Relaxed structures from a DFT study of a regular Si-N bond near the interface of Si2N2O on Si(001)

They can include metastable forms and reference structures, such as a clean host or a free molecule. Learned potentials proposed many of the starting structures, and made any amorphous part.

A reaction's end (FH9N50O25Si161), relaxed in r2SCAN:
246
Lattice="11.5491 0 0 0 11.5491 0 -0.0578 0.2343 28.0609" pbc="T T T"
N 11.322 0.248 0.164
O 7.379 7.533 0.153
N 3.492 3.341 0.364
Si 9.491 3.916 0.715
Si 6.534 11.502 0.669
Si 1.377 0.348 0.887
Si 5.087 3.699 0.949
Si 5.886 7.646 0.875
Si 1.351 7.779 0.926
Si 9.695 0.11 0.977
Si 10.469 7.816 1.008
Si 2.063 4.032 1.135
Si 1.89 9.822 2.041
Si 5.806 1.81 2.12
Si 9.618 5.87 2.082
Si 5.949 9.66 2.098
Si 9.52 2.068 2.248
Si 5.582 5.718 2.192
Si 9.748 9.688 2.252
Si 1.665 2.095 2.41
Si 1.916 5.984 2.37
Si 7.641 5.812 3.449
Si 3.889 9.765 3.38
Si 3.797 1.916 3.489
Si 7.622 1.99 3.594
Si 11.469 5.775 3.601
Si 7.776 9.623 3.567
Si 0.084 9.755 3.617
Si 11.353 2.042 3.74
Si 3.821 5.932 3.693
Si 3.819 0.046 4.889
Si 3.829 3.881 4.869
Si 7.668 3.936 4.899
Si 7.678 7.705 4.909
Si 11.528 7.768 4.915
Si 3.86 7.9 4.915
Si 7.694 11.581 4.912
Si 11.506 0.078 5.014
Si 11.471 3.945 5.049
Si 5.739 3.932 6.249
Si 1.919 0.069 6.298
Si 5.752 0.059 6.255
Si 1.924 3.889 6.27
Si 9.539 3.93 6.339
Si 9.6 7.747 6.295
Si 1.919 7.784 6.27
Si 5.764 7.8 6.296
Si 9.573 11.592 6.336
Si 5.758 2.004 7.609
Si 1.936 5.822 7.608
Si 5.732 5.836 7.633
Si 1.919 1.992 7.653
Si 9.578 1.989 7.669
Si 9.584 5.835 7.687
Si 1.895 9.694 7.655
Si 5.76 9.72 7.661
Si 9.574 9.671 7.684
Si 3.845 2.012 8.994
Si 7.653 1.996 9.014
Si 11.528 1.99 8.998
Si 0.009 5.791 8.978
Si 3.821 5.807 9.009
Si 7.647 5.824 9.023
Si 3.828 9.706 9.017
Si 11.528 9.682 9.019
Si 7.655 9.712 9.052
Si 0.006 7.712 10.315
Si 3.826 7.743 10.325
Si 3.836 0.114 10.367
Si 7.658 0.107 10.407
Si -0.005 3.889 10.396
Si 3.817 3.894 10.414
Si 7.66 3.892 10.41
Si 7.642 7.753 10.352
Si -0.017 11.63 10.366
Si 9.614 7.715 11.624
Si 1.915 0.145 11.727
Si 1.92 7.743 11.686
Si 5.72 7.708 11.703
Si 9.613 11.639 11.727
Si 5.727 0.111 11.774
Si 1.895 3.883 11.813
Si 5.734 3.866 11.789
Si 9.611 3.879 11.759
Si 9.624 9.634 12.941
Si 9.579 5.848 13.046
Si 1.911 9.717 12.954
Si 5.697 9.655 12.985
Si 5.749 5.799 13.111
Si 1.927 5.858 13.108
Si 9.657 1.966 13.175
Si 1.893 1.98 13.262
Si 5.723 1.995 13.254
Si 7.67 9.517 14.203
Si 3.78 9.669 14.342
Si 0 9.793 14.271
Si 11.496 5.974 14.376
Si 7.736 1.921 14.528
Si 3.854 5.783 14.506
Si 7.685 5.763 14.456
Si 3.794 1.967 14.709
Si 11.517 2.02 14.687
Si 7.661 11.343 15.586
Si 7.598 7.723 15.736
Si 3.785 7.774 15.732
Si -0.024 7.968 15.666
Si 0.003 4.175 15.836
Si 7.836 3.883 15.89
Si 3.802 11.418 15.904
Si 11.441 11.463 15.923
Si 3.81 3.989 16.084
Si 9.555 8.181 16.916
Si 5.85 10.657 16.885
Si 1.854 7.839 17.077
Si 5.657 8.145 17.084
Si 9.374 11.079 17.148
Si 5.912 3.673 17.202
Si 1.826 11.075 17.238
Si 9.748 4.399 17.318
Si 1.796 4.623 17.318
O 9.316 0.971 17.974
N 1.687 6.279 18.029
N 1.909 9.419 17.968
N 9.101 9.559 18.049
N 6.132 2.167 18.181
H 10.106 3.312 18.251
O 1.481 3.478 18.471
Si 9.763 6.553 18.486
O 5.349 7.25 18.48
N 1.921 0.625 18.583
N 6.334 4.671 18.633
Si 6.167 0.481 18.691
N 8.258 7.127 19.14
Si 1.729 2.174 19.391
Si 5.523 5.945 19.448
Si 8.881 1.418 19.456
Si 6.678 3.204 19.45
Si 8.304 8.838 19.485
N 4.866 11.206 19.579
Si 3.316 0.316 19.683
Si 1.119 6.53 19.685
N 11.021 7.02 19.659
Si 1.66 9.435 19.672
N 7.508 0.467 19.848
N 3.373 2.021 19.914
N 8.287 2.989 19.909
O 6.822 9.374 19.937
N 4.141 5.085 20.007
H 7.965 6.669 19.998
O 0.082 9.637 20.012
N 2.109 7.891 20.329
O 10.152 1.113 20.415
Si 4.131 3.351 20.642
N 2.523 10.61 20.594
O 5.711 2.961 20.737
Si 10.852 8.391 20.721
Si 5.52 10.03 20.737
N 1.358 5.278 20.773
N 0.846 2.433 20.92
N 9.238 8.803 20.944
O 6.223 6.415 20.956
Si 3.017 5.421 21.244
N 4.723 8.619 21.418
Si 7.494 0.372 21.573
Si 10.888 2.004 21.558
Si 8.526 3.284 21.608
O 10.139 3.46 21.707
Si 1.345 3.861 21.775
Si 3.075 8.113 21.791
N 3.064 3.822 21.857
H 7.966 4.566 21.983
H 6.108 5.065 22.006
N 6.033 11.161 21.972
Si 5.884 7.542 22.175
O -0.018 8.193 22.186
Si 2.417 10.754 22.271
N 8.717 11.017 22.321
N 8.064 1.821 22.45
N 3.088 6.556 22.492
Si 8.696 9.336 22.475
F 5.905 4.416 22.671
O 3.614 11.685 22.731
N 7.177 8.54 22.758
O 1.08 11.422 22.834
N 2.574 9.229 22.978
Si 5.131 0.3 23.228
N 10.767 1.417 23.201
H 6.02 2.533 23.295
Si 9.14 0.749 23.397
N 5.171 1.999 23.4
N 0.803 4.264 23.426
N 5.338 6.649 23.613
Si 11.086 8.081 23.743
H 6.841 8.841 23.675
Si 0.828 1.086 23.887
O 7.902 6.112 23.899
N 10.506 6.505 23.921
N 9.738 9.154 23.905
N 2.208 2.132 23.951
Si 3.765 6.019 24.015
Si 3.888 2.625 24.288
N 3.502 4.337 24.419
Si 11.297 5.105 24.407
Si 2.185 9.352 24.638
Si 1.896 3.689 24.654
Si 6.493 6.05 24.681
Si 9.188 5.96 24.826
N 5.404 11.339 24.828
N 0.857 8.225 24.851
H 1.785 10.696 24.927
N 8.516 11.589 24.89
N 9.845 4.362 24.999
H 5.196 10.404 25.155
O 6.51 4.543 25.282
Si 9.213 10.062 25.274
N 3.162 6.784 25.437
O 0.576 0.734 25.452
O 3.44 9.295 25.74
N 0.628 5.548 25.872
Si 1.473 6.995 25.893
O 6.452 7.146 25.884
N 4.125 2.093 25.962
Si 5.415 0.989 26.058
N 6.858 1.979 26.13
O 8.108 9.214 26.126
N 9.789 1.755 26.311
N 1.638 3.266 26.325
O 8.94 6.705 26.257
O 10.422 10.516 26.27
Si 8.25 1.002 26.358
Si 9.748 3.449 26.436
Si 10.979 0.502 26.538
Si 6.86 3.645 26.607
Si 7.741 7.737 26.658
Si 3.524 7.95 26.668
Si 2.94 2.449 27.138
Si 0.785 4.432 27.247
N 8.363 3.897 27.364
N 1.958 7.69 27.406
O 5.44 11.684 27.457
O 5.782 4.225 27.619
N 10.78 3.985 27.688
H 10.024 8.2 27.653
O 2.398 1.03 27.781
O 4.692 8.025 27.752
N 8.135 0.306 27.996

A reaction's end (FH9N50O25Si161), relaxed in r2SCAN:
246
Lattice="11.5491 0 0 0 11.5491 0 -0.0578 0.2343 28.0609" pbc="T T T"
O 7.332 7.513 0.13
N 11.337 0.223 0.176
N 3.512 3.271 0.335
Si 9.495 3.932 0.732
Si 6.537 11.478 0.681
Si 1.399 0.288 0.892
Si 5.093 3.68 0.931
Si 5.853 7.627 0.872
Si 1.345 7.712 0.904
Si 9.711 0.096 1
Si 10.465 7.799 1.004
Si 2.093 3.979 1.128
Si 1.899 9.763 2.03
Si 5.824 1.8 2.112
Si 9.616 5.871 2.102
Si 5.947 9.638 2.102
Si 9.543 2.066 2.25
Si 5.572 5.699 2.193
Si 9.757 9.669 2.262
Si 1.689 2.05 2.406
Si 1.924 5.938 2.365
Si 3.892 9.746 3.383
Si 3.82 1.906 3.492
Si 7.634 5.805 3.455
Si 7.639 1.982 3.591
Si 11.478 5.755 3.604
Si 7.78 9.61 3.568
Si 0.1 9.728 3.617
Si 11.377 2.028 3.74
Si 3.822 5.918 3.7
Si 3.843 3.87 4.876
Si 7.677 3.928 4.901
Si -0.005 7.749 4.92
Si 7.684 7.697 4.917
Si 3.87 7.887 4.922
Si 3.835 11.582 4.891
Si 7.706 11.572 4.911
Si 11.524 0.06 5.011
Si 11.487 3.929 5.053
Si 1.935 0.064 6.3
Si 1.939 3.886 6.274
Si 5.753 3.927 6.258
Si 9.55 3.922 6.337
Si 9.612 7.738 6.297
Si 1.932 7.779 6.28
Si 5.775 7.794 6.308
Si 5.768 11.6 6.262
Si 9.589 11.583 6.333
Si 5.775 2 7.616
Si 1.955 5.818 7.615
Si 5.75 5.833 7.646
Si 1.937 1.99 7.652
Si 9.593 1.984 7.666
Si 9.601 5.828 7.689
Si 1.911 9.693 7.664
Si 5.777 9.715 7.675
Si 9.59 9.666 7.685
Si -0.003 1.996 8.992
Si 3.86 2.016 8.998
Si 7.674 1.998 9.02
Si 0.026 5.792 8.98
Si 3.837 5.81 9.02
Si 7.67 5.826 9.035
Si -0.009 9.687 9.026
Si 3.843 9.709 9.03
Si 7.679 9.712 9.064
Si 0.024 7.712 10.319
Si 3.843 7.745 10.34
Si -0.001 0.096 10.364
Si 3.851 0.124 10.373
Si 7.681 0.113 10.416
Si 0.016 3.891 10.396
Si 3.835 3.897 10.423
Si 7.685 3.895 10.421
Si 7.677 7.754 10.372
Si 9.639 0.118 11.735
Si 1.925 0.159 11.728
Si 1.93 7.748 11.698
Si 5.746 7.72 11.709
Si 9.652 7.715 11.654
Si 5.745 0.13 11.775
Si 1.91 3.89 11.82
Si 5.754 3.878 11.795
Si 9.642 3.887 11.768
Si 9.678 9.663 12.937
Si 1.922 9.733 12.952
Si 5.717 9.676 12.979
Si 5.777 5.813 13.116
Si 9.626 5.839 13.08
Si 1.939 5.862 13.122
Si 9.675 1.99 13.201
Si 1.901 1.99 13.27
Si 5.744 2.012 13.263
Si 7.713 9.568 14.16
Si 3.79 9.697 14.33
Si 0.036 9.823 14.304
Si -0.012 5.957 14.442
Si 3.874 5.812 14.499
Si 7.715 5.763 14.464
Si 7.75 1.967 14.555
Si -0.012 2.026 14.719
Si 3.806 1.986 14.704
Si 7.709 11.376 15.569
Si 3.801 7.809 15.721
Si 7.658 7.767 15.656
Si 0.006 7.988 15.684
Si 0.031 4.15 15.924
Si 3.827 11.441 15.896
Si 7.814 3.917 15.958
Si 11.486 11.488 15.98
Si 3.814 4.017 16.059
Si 5.887 10.675 16.826
Si 9.568 8.207 16.906
Si 5.737 8.202 16.968
Si 1.878 7.882 17.097
Si 9.391 11.097 17.167
Si 5.856 3.671 17.252
Si 1.895 11.136 17.298
Si 9.75 4.399 17.366
Si 1.854 4.592 17.387
O 9.303 0.988 17.99
N 1.71 6.302 18.041
N 1.921 9.463 18.007
N 9.098 9.567 18.052
N 6.057 2.13 18.154
H 10.099 3.343 18.338
O 5.547 7.299 18.339
Si 9.767 6.571 18.466
O 1.811 3.474 18.606
Si 6.131 0.437 18.668
N 2.067 0.682 18.65
N 6.141 4.606 18.757
H 3.373 6.044 19.037
N 8.272 7.125 19.123
Si 5.582 6.091 19.442
Si 8.816 1.417 19.464
Si 6.546 3.115 19.494
Si 8.292 8.831 19.483
N 4.844 11.077 19.504
Si 1.878 2.177 19.598
N 11.001 7.078 19.633
Si 1.083 6.58 19.691
Si 1.624 9.453 19.708
Si 3.341 0.231 19.795
N 7.478 0.407 19.823
N 3.957 5.814 19.84
N 8.193 2.974 19.902
H 7.992 6.665 19.986
O 6.807 9.333 19.955
O 0.046 9.699 20.037
N 3.356 1.79 20.439
N 2.02 7.925 20.359
O 10.048 1.117 20.472
O 5.755 2.484 20.74
N 1.328 5.323 20.739
Si 10.829 8.428 20.725
Si 5.467 9.946 20.702
N 2.528 10.549 20.676
N 0.708 2.503 20.907
O 6.325 6.505 20.87
N 9.21 8.811 20.954
Si 3.031 5.404 21.185
N 4.686 8.563 21.439
Si 7.403 0.343 21.549
Si 4.315 2.873 21.473
Si 10.772 2.063 21.574
Si 8.342 3.252 21.619
Si 1.246 3.925 21.719
O 9.951 3.481 21.765
N 2.937 3.828 21.755
Si 3.031 8.068 21.799
F 5.166 4.331 21.905
N 5.911 11.145 21.921
H 7.6 4.435 22.027
Si 5.881 7.46 22.138
O 11.479 8.191 22.199
Si 2.328 10.696 22.338
N 8.588 10.984 22.363
N 7.928 1.775 22.475
N 3.03 6.509 22.491
Si 8.64 9.304 22.487
N 7.136 8.489 22.776
O 0.985 11.421 22.816
N 2.495 9.161 23.006
O 3.489 11.575 22.995
N 4.861 2.087 23.1
Si 5.041 0.277 23.17
N 10.658 1.425 23.209
H 5.771 2.535 23.263
Si 9.041 0.735 23.397
N 0.711 4.262 23.36
N 5.339 6.478 23.529
H 6.792 8.758 23.698
Si 11.05 8.074 23.756
Si 0.714 1.085 23.867
N 2.056 2.17 23.944
O 7.889 6.077 23.895
N 10.458 6.508 23.946
N 9.706 9.157 23.92
Si 3.74 5.971 23.963
Si 3.68 2.591 24.306
Si 11.224 5.081 24.341
N 3.412 4.306 24.422
Si 6.471 5.992 24.646
Si 1.764 3.776 24.693
Si 2.129 9.306 24.666
H 6.457 10.973 24.74
N 5.587 11.495 24.725
Si 9.151 5.956 24.848
N 0.809 8.161 24.882
H 1.651 10.632 24.905
N 8.479 11.589 24.936
N 9.807 4.359 25.015
O 6.496 4.479 25.241
Si 9.183 10.051 25.294
O 0.52 0.69 25.432
N 3.187 6.781 25.392
N 0.755 5.378 25.735
Si 1.496 6.911 25.843
O 6.406 7.103 25.841
O 3.346 9.303 25.799
N 4.094 1.994 25.893
Si 5.448 0.989 26.07
O 8.04 9.205 26.106
N 6.863 1.994 26.19
O 8.896 6.706 26.268
O 10.374 10.501 26.311
Si 8.257 1.011 26.41
N 9.79 1.76 26.357
N 1.616 3.159 26.351
Si 9.739 3.457 26.453
Si 10.966 0.481 26.557
Si 6.865 3.663 26.619
Si 7.674 7.723 26.633
Si 3.502 7.926 26.656
Si 2.932 2.367 27.13
Si 0.806 4.364 27.251
N 8.359 3.918 27.384
N 1.942 7.563 27.39
O 5.468 11.655 27.439
O 5.768 4.266 27.598
N 10.775 4.037 27.683
H 10.004 8.178 27.654
O 2.433 0.943 27.783
O 4.658 8.004 27.754
N 8.141 0.291 28.026

A reaction's end (FH9N50O25Si161), relaxed in r2SCAN:
246
Lattice="11.5491 0 0 0 11.5491 0 -0.0578 0.2343 28.0609" pbc="T T T"
O 7.358 7.463 0.112
N 11.324 0.228 0.176
N 3.5 3.333 0.36
Si 9.489 3.907 0.718
Si 6.535 11.478 0.675
Si 1.381 0.33 0.898
Si 5.101 3.697 0.921
Si 5.894 7.62 0.875
Si 1.362 7.762 0.914
Si 9.698 0.095 0.991
Si 10.476 7.804 0.992
Si 2.074 4.021 1.143
Si 1.899 9.805 2.037
Si 5.814 1.808 2.102
Si 9.621 5.867 2.077
Si 5.961 9.639 2.098
Si 5.586 5.702 2.192
Si 9.524 2.062 2.25
Si 9.756 9.671 2.252
Si 1.671 2.085 2.413
Si 1.921 5.977 2.369
Si 7.645 5.812 3.446
Si 3.898 9.757 3.376
Si 3.807 1.919 3.483
Si 7.622 1.99 3.588
Si 11.471 5.774 3.597
Si 7.785 9.618 3.568
Si 0.093 9.748 3.613
Si 11.359 2.045 3.74
Si 3.826 5.927 3.692
Si 3.829 0.047 4.88
Si 3.833 3.881 4.869
Si 7.67 3.937 4.894
Si 7.681 7.704 4.908
Si 11.534 7.766 4.911
Si 3.867 7.898 4.912
Si 7.697 11.583 4.905
Si 11.512 0.077 5.007
Si 11.475 3.948 5.048
Si 5.743 3.941 6.248
Si 1.926 0.076 6.289
Si 5.758 0.065 6.251
Si 1.927 3.898 6.269
Si 9.54 3.938 6.333
Si 1.924 7.789 6.266
Si 5.769 7.806 6.295
Si 9.604 7.753 6.288
Si 9.578 11.6 6.326
Si 1.923 2.001 7.648
Si 5.763 2.013 7.605
Si 1.939 5.833 7.607
Si 5.736 5.847 7.633
Si 1.899 9.704 7.648
Si 9.581 1.999 7.66
Si 9.586 5.846 7.68
Si 5.764 9.728 7.657
Si 9.578 9.681 7.671
Si 3.848 2.029 8.989
Si 7.659 2.012 9.009
Si 11.529 2.007 8.99
Si 0.008 5.81 8.973
Si 3.824 5.827 9.008
Si 7.654 5.844 9.02
Si 3.831 9.721 9.011
Si 7.664 9.728 9.042
Si 11.528 9.699 9.007
Si 0.002 7.733 10.309
Si 3.827 7.765 10.326
Si 7.649 7.776 10.35
Si -0.018 0.098 10.354
Si 3.839 0.131 10.358
Si 7.666 0.121 10.398
Si -0.006 3.91 10.387
Si 3.82 3.914 10.408
Si 7.668 3.913 10.402
Si 9.616 7.742 11.632
Si 9.617 0.112 11.722
Si 1.912 0.17 11.71
Si 5.728 7.743 11.698
Si 1.912 7.772 11.678
Si 5.735 0.13 11.759
Si 1.892 3.914 11.8
Si 5.742 3.898 11.777
Si 9.615 3.902 11.759
Si 1.902 9.75 12.944
Si 5.692 9.687 12.987
Si 9.624 9.666 12.951
Si 5.754 5.835 13.099
Si 1.925 5.89 13.099
Si 9.581 5.872 13.051
Si 1.895 2.009 13.235
Si 5.733 2.02 13.223
Si 9.663 1.988 13.174
Si 7.665 9.561 14.21
Si 3.762 9.71 14.335
Si 0.003 9.832 14.28
Si 11.501 6 14.382
Si 7.736 1.949 14.519
Si 3.857 5.829 14.484
Si 7.682 5.797 14.459
Si -0.021 2.045 14.681
Si 3.805 2.009 14.653
Si 7.649 11.385 15.605
Si 3.774 7.816 15.709
Si 7.598 7.764 15.734
Si -0.018 8.002 15.667
Si 0.017 4.194 15.838
Si 7.849 3.908 15.886
Si 3.774 11.465 15.887
Si 11.432 11.5 15.944
Si 3.84 4.035 16.045
Si 9.558 8.232 16.908
Si 5.819 10.715 16.89
Si 1.857 7.862 17.081
Si 5.643 8.193 17.058
Si 5.942 3.701 17.21
Si 9.361 11.131 17.171
Si 9.754 4.428 17.307
Si 1.815 4.635 17.315
Si 1.807 11.108 17.28
F 3.699 2.045 17.474
O 9.306 1.015 18.019
N 1.687 6.298 18.032
N 1.904 9.439 17.99
N 9.102 9.598 18.058
N 6.177 2.218 18.258
H 10.072 3.357 18.275
O 5.313 7.281 18.433
H 3.712 2.14 18.495
O 1.467 3.492 18.486
Si 9.768 6.586 18.458
N 6.329 4.715 18.631
Si 6.166 0.515 18.724
N 1.844 0.608 18.694
N 8.259 7.157 19.092
Si 1.652 2.193 19.429
Si 5.51 5.993 19.421
Si 8.857 1.467 19.498
Si 6.68 3.288 19.506
Si 8.298 8.853 19.479
N 4.846 11.242 19.62
Si 3.276 0.299 19.748
Si 1.109 6.544 19.68
N 11.015 7.035 19.653
Si 1.643 9.435 19.69
N 7.504 0.484 19.884
N 3.366 2.076 19.892
H 7.925 6.677 19.923
O 6.812 9.395 19.93
N 8.268 3.03 19.996
N 4.114 5.14 20
O 0.069 9.646 20.036
N 2.101 7.895 20.349
O 10.127 1.167 20.463
N 2.522 10.581 20.64
Si 4.131 3.434 20.662
Si 10.839 8.391 20.73
O 5.714 3.111 20.828
N 1.337 5.298 20.783
O 6.27 6.479 20.837
Si 5.51 10.015 20.75
N 0.809 2.473 20.963
N 9.22 8.781 20.952
Si 2.994 5.47 21.243
N 4.726 8.591 21.435
Si 7.498 0.335 21.599
Si 10.842 2.055 21.62
Si 8.443 3.267 21.711
O 10.057 3.491 21.823
Si 1.339 3.897 21.795
Si 3.075 8.124 21.814
N 3.059 3.864 21.87
N 6.029 11.134 21.993
Si 5.907 7.454 22.114
H 7.696 4.436 22.154
O -0.024 8.194 22.196
Si 2.421 10.757 22.31
N 8.716 10.974 22.346
N 8.041 1.767 22.505
N 3.052 6.572 22.52
Si 8.681 9.29 22.491
O 3.608 0.193 22.69
N 7.161 8.481 22.756
O 1.073 11.407 22.864
N 2.609 9.244 23.017
Si 5.126 0.325 23.215
N 10.752 1.407 23.237
Si 9.133 0.706 23.426
N 5.165 2.037 23.382
H 6.048 2.528 23.434
N 0.807 4.254 23.44
N 5.378 6.386 23.471
H 6.773 8.829 23.635
Si 11.096 8.071 23.756
Si 0.814 1.073 23.91
O 7.943 6.062 23.869
N 10.53 6.493 23.94
N 9.729 9.119 23.925
N 2.198 2.117 23.966
Si 3.773 5.97 23.997
Si 3.873 2.604 24.309
N 3.491 4.31 24.443
Si 11.313 5.094 24.424
Si 6.523 5.962 24.616
Si 1.887 3.673 24.678
Si 2.197 9.35 24.669
Si 9.206 5.937 24.826
N 5.38 11.351 24.811
N 0.872 8.215 24.861
N 8.508 11.554 24.915
N 9.867 4.345 25.014
H 1.793 10.692 24.964
H 5.205 10.402 25.115
O 6.546 4.457 25.22
Si 9.2 10.026 25.293
N 3.204 6.784 25.411
O 0.572 0.707 25.472
O 6.432 7.099 25.787
O 3.454 9.293 25.766
N 0.668 5.523 25.873
Si 1.507 6.976 25.882
N 4.125 2.073 25.975
Si 5.408 0.963 26.073
N 6.854 1.945 26.144
O 8.073 9.181 26.12
O 8.916 6.675 26.246
N 9.787 1.731 26.322
N 1.628 3.233 26.342
O 10.41 10.485 26.29
Si 8.249 0.973 26.376
Si 9.755 3.426 26.445
Si 10.973 0.472 26.553
Si 6.868 3.614 26.597
Si 7.699 7.693 26.614
Si 3.549 7.931 26.665
Si 2.939 2.43 27.152
Si 0.791 4.414 27.263
N 8.363 3.875 27.362
N 1.987 7.655 27.401
O 5.444 11.64 27.457
O 5.776 4.235 27.575
H 10.021 8.181 27.64
N 10.781 3.977 27.694
O 4.716 8.005 27.742
O 2.408 1.008 27.794
N 8.137 0.283 28.01

A reaction's end (FH9N50O25Si161), relaxed in r2SCAN:
246
Lattice="11.5491 0 0 0 11.5491 0 -0.0578 0.2343 28.0609" pbc="T T T"
O 7.362 7.466 0.112
N 11.331 0.235 0.163
N 3.504 3.321 0.347
Si 9.496 3.909 0.707
Si 6.539 11.485 0.679
Si 1.384 0.327 0.889
Si 5.1 3.691 0.918
Si 5.893 7.624 0.865
Si 1.362 7.756 0.913
Si 9.704 0.097 0.979
Si 10.477 7.803 0.992
Si 2.077 4.013 1.126
Si 1.899 9.801 2.035
Si 5.818 1.809 2.108
Si 9.621 5.864 2.074
Si 5.964 9.639 2.096
Si 9.528 2.062 2.243
Si 5.582 5.704 2.183
Si 9.758 9.674 2.247
Si 1.675 2.082 2.406
Si 1.92 5.967 2.363
Si 7.643 5.81 3.441
Si 3.899 9.754 3.373
Si 3.809 1.915 3.483
Si 7.629 1.99 3.589
Si 11.471 5.769 3.595
Si 7.787 9.617 3.566
Si 0.093 9.745 3.612
Si 11.362 2.041 3.735
Si 3.825 5.924 3.687
Si 3.829 0.042 4.88
Si 3.834 3.879 4.866
Si 7.672 3.937 4.894
Si 7.682 7.702 4.908
Si 11.533 7.762 4.912
Si 3.865 7.894 4.91
Si 7.699 11.58 4.907
Si 11.511 0.074 5.007
Si 11.475 3.943 5.046
Si 5.743 3.936 6.247
Si 1.926 0.072 6.29
Si 5.757 0.059 6.253
Si 1.929 3.897 6.265
Si 9.541 3.935 6.334
Si 9.603 7.748 6.293
Si 1.923 7.786 6.268
Si 5.768 7.801 6.295
Si 9.578 11.595 6.331
Si 1.924 1.999 7.643
Si 5.76 2.008 7.606
Si 1.94 5.828 7.607
Si 5.734 5.841 7.635
Si 9.58 1.995 7.663
Si 9.586 5.84 7.686
Si 1.897 9.7 7.653
Si 5.761 9.722 7.662
Si 9.575 9.675 7.681
Si -0.016 2.007 8.986
Si 3.845 2.025 8.99
Si 7.656 2.005 9.011
Si 0.011 5.804 8.975
Si 3.821 5.82 9.013
Si 7.649 5.832 9.025
Si 3.827 9.716 9.019
Si 11.527 9.695 9.018
Si 7.657 9.718 9.053
Si 0.003 7.723 10.316
Si 3.821 7.756 10.334
Si -0.016 0.105 10.354
Si 3.833 0.13 10.363
Si 7.658 0.118 10.405
Si -0.003 3.904 10.39
Si 3.816 3.906 10.415
Si 7.66 3.901 10.41
Si 7.644 7.761 10.359
Si 9.616 7.726 11.635
Si 9.618 0.123 11.717
Si 1.909 0.167 11.721
Si 5.72 7.726 11.708
Si 1.91 7.758 11.695
Si 5.723 0.134 11.769
Si 1.891 3.902 11.814
Si 5.732 3.883 11.791
Si 9.616 3.895 11.753
Si 9.645 9.669 12.922
Si 1.901 9.743 12.951
Si 5.697 9.682 12.981
Si 5.743 5.816 13.116
Si 1.918 5.873 13.12
Si 9.579 5.852 13.058
Si 9.647 1.994 13.178
Si 1.879 1.999 13.259
Si 5.715 2.014 13.257
Si 7.693 9.599 14.167
Si 3.769 9.692 14.331
Si -0.001 9.807 14.286
Si 11.491 5.961 14.404
Si 7.726 1.984 14.537
Si 3.847 5.802 14.514
Si 7.678 5.792 14.462
Si 3.777 1.991 14.703
Si 11.504 2.019 14.692
Si 7.678 11.412 15.579
Si 3.801 7.804 15.729
Si 7.649 7.802 15.66
Si -0.016 7.969 15.67
Si 7.777 3.929 15.936
Si -0.029 4.149 15.865
Si 3.777 11.443 15.89
Si 11.42 11.474 15.949
Si 3.779 4.002 16.086
Si 9.564 8.228 16.918
Si 5.852 10.776 16.856
Si 5.736 8.304 16.96
Si 1.861 7.814 17.077
Si 1.813 11.047 17.239
Si 9.348 11.132 17.194
Si 5.848 3.743 17.276
Si 9.708 4.412 17.327
Si 1.758 4.521 17.36
O 9.267 1.022 18.028
N 1.686 6.235 18.037
N 1.88 9.393 17.98
N 9.087 9.588 18.066
N 6.067 2.248 18.291
H 10.033 3.35 18.304
O 5.591 7.47 18.372
O 1.47 3.325 18.492
Si 9.759 6.568 18.458
N 1.939 0.562 18.61
Si 6.126 0.531 18.73
N 6.25 4.782 18.69
H 3.479 6.047 19.068
N 8.274 7.129 19.141
F 3.891 3.645 19.18
Si 5.673 6.237 19.433
Si 8.809 1.513 19.499
Si 1.682 2.062 19.509
Si 6.589 3.334 19.542
Si 8.304 8.839 19.503
N 4.847 11.133 19.567
Si 1.085 6.535 19.684
N 10.994 7.006 19.659
Si 1.581 9.394 19.682
Si 3.261 11.681 19.733
N 7.465 0.515 19.882
N 4.053 6.043 19.912
N 8.19 3.067 20.001
H 8.074 6.684 20.034
O 6.842 9.399 19.968
O 0.004 9.641 19.996
N 3.164 1.661 20.381
N 2.003 7.891 20.365
O 10.085 1.246 20.465
N 2.493 10.472 20.643
Si 4.052 3.014 20.681
N 1.422 5.284 20.722
Si 10.829 8.375 20.738
Si 5.512 9.992 20.755
O 5.656 3.101 20.874
O 6.392 6.53 20.909
N 0.754 2.53 20.972
N 9.212 8.757 20.979
Si 3.082 5.533 21.189
N 4.718 8.594 21.467
Si 7.473 0.344 21.595
Si 10.796 2.139 21.63
Si 8.372 3.286 21.723
N 3.168 3.926 21.748
O 9.976 3.551 21.847
Si 1.404 3.921 21.756
Si 3.047 8.109 21.799
N 6.004 11.143 21.979
H 7.592 4.429 22.175
Si 5.914 7.489 22.166
O -0.035 8.196 22.2
Si 2.38 10.717 22.308
N 8.705 10.988 22.332
N 8.005 1.773 22.509
N 3.033 6.562 22.534
Si 8.677 9.306 22.506
N 7.148 8.532 22.81
O 1.041 11.428 22.812
O 3.586 11.602 22.83
N 2.533 9.198 23.007
Si 5.114 0.277 23.24
N 10.726 1.446 23.229
N 5.124 1.995 23.35
H 6 2.5 23.335
Si 9.118 0.721 23.416
N 0.836 4.291 23.396
N 5.373 6.4 23.485
H 6.745 8.946 23.651
Si 11.09 8.074 23.761
Si 0.795 1.089 23.868
N 2.184 2.138 23.915
O 7.94 6.066 23.87
N 10.523 6.496 23.927
N 9.735 9.135 23.927
Si 3.763 5.974 23.989
Si 3.859 2.591 24.29
N 3.496 4.302 24.413
Si 11.319 5.098 24.389
Si 6.521 5.969 24.623
Si 1.887 3.688 24.653
Si 2.172 9.337 24.661
Si 9.208 5.934 24.82
N 5.439 11.331 24.836
N 0.851 8.206 24.882
H 1.754 10.68 24.933
N 8.515 11.56 24.911
N 9.878 4.343 24.997
O 6.543 4.462 25.221
H 5.195 10.402 25.156
Si 9.207 10.035 25.295
O 0.567 0.719 25.436
N 3.204 6.774 25.418
N 0.679 5.506 25.847
O 6.438 7.102 25.797
O 3.433 9.293 25.757
Si 1.506 6.965 25.882
N 4.118 2.054 25.952
Si 5.419 0.963 26.075
N 6.858 1.95 26.142
O 8.088 9.184 26.129
O 8.925 6.674 26.243
N 9.79 1.736 26.321
N 1.634 3.224 26.319
O 10.418 10.495 26.289
Si 8.254 0.978 26.369
Si 9.761 3.431 26.431
Si 10.983 0.483 26.536
Si 6.873 3.619 26.592
Si 7.71 7.695 26.614
Si 3.544 7.933 26.659
Si 2.94 2.42 27.134
Si 0.798 4.404 27.241
N 8.37 3.884 27.351
N 1.985 7.645 27.403
O 5.436 11.664 27.474
O 5.783 4.23 27.578
H 10.024 8.18 27.639
N 10.787 3.98 27.684
O 4.715 8.022 27.735
O 2.407 1.002 27.783
N 8.138 0.286 28.005
